Relaxed crystal structures

Li2SnTe3 (Cc), relaxed in r2SCAN:
{"group": "Cc", "cell": {"a": 13.651, "b": 7.848, "c": 8.567, "beta": 120.73}, "sites": [["Li", "4a", 0, 0.0628, 0], ["Li", "4a", 0.1735, 0.4113, 0.5318], ["Sn", "4a", 0.3174, 0.0828, -0.0036], ["Te", "4a", 0.1227, 0.0997, 0.3722], ["Te", "4a", 0.2908, 0.4167, 0.9], ["Te", "4a", 0.4566, 0.08, 0.383]]}

Li2GeTe3 (Cc), relaxed in r2SCAN:
{"group": "Cc", "cell": {"a": 13.463, "b": 7.676, "c": 8.208, "beta": 120.47}, "sites": [["Li", "4a", 0, 0.0543, 0], ["Li", "4a", 0.1741, 0.4148, 0.5655], ["Ge", "4a", 0.3207, 0.0745, 0.0224], ["Te", "4a", 0.1372, 0.1063, 0.3871], ["Te", "4a", 0.2971, 0.3984, 0.9444], ["Te", "4a", 0.4524, 0.0709, 0.4024]]}
